Relaxed crystal structures

LiY2Tl (Fm-3m), relaxed in r2SCAN:
{"group": "Fm-3m", "cell": {"a": 7.464}, "sites": [["Y", "8c", 0.25, 0.25, 0.25], ["Li", "4b", 0.5, 0.5, 0.5], ["Tl", "4a", 0, 0, 0]]}

Sr2TlIn (Fm-3m), relaxed in r2SCAN:
{"group": "Fm-3m", "cell": {"a": 8.157}, "sites": [["Sr", "8c", 0.25, 0.25, 0.25], ["In", "4b", 0.5, 0.5, 0.5], ["Tl", "4a", 0, 0, 0]]}

Sr2TlIn (Fm-3m), no spin, relaxed in r2SCAN:
{"group": "Fm-3m", "cell": {"a": 8.129}, "sites": [["Sr", "8c", 0.25, 0.25, 0.25], ["In", "4b", 0.5, 0.5, 0.5], ["Tl", "4a", 0, 0, 0]]}

NaSrTlSn (F-43m), relaxed in r2SCAN:
{"group": "F-43m", "cell": {"a": 7.855}, "sites": [["Sr", "4c", 0.25, 0.25, 0.25], ["Na", "4d", 0.75, 0.75, 0.75], ["Sn", "4b", 0.5, 0.5, 0.5], ["Tl", "4a", 0, 0, 0]]}

Sr2TlGa (Fm-3m), relaxed in r2SCAN:
{"group": "Fm-3m", "cell": {"a": 7.952}, "sites": [["Sr", "8c", 0.25, 0.25, 0.25], ["Ga", "4b", 0.5, 0.5, 0.5], ["Tl", "4a", 0, 0, 0]]}

Ba2TlIn (Fm-3m), relaxed in r2SCAN:
{"group": "Fm-3m", "cell": {"a": 8.533}, "sites": [["Ba", "8c", 0.25, 0.25, 0.25], ["In", "4b", 0.5, 0.5, 0.5], ["Tl", "4a", 0, 0, 0]]}
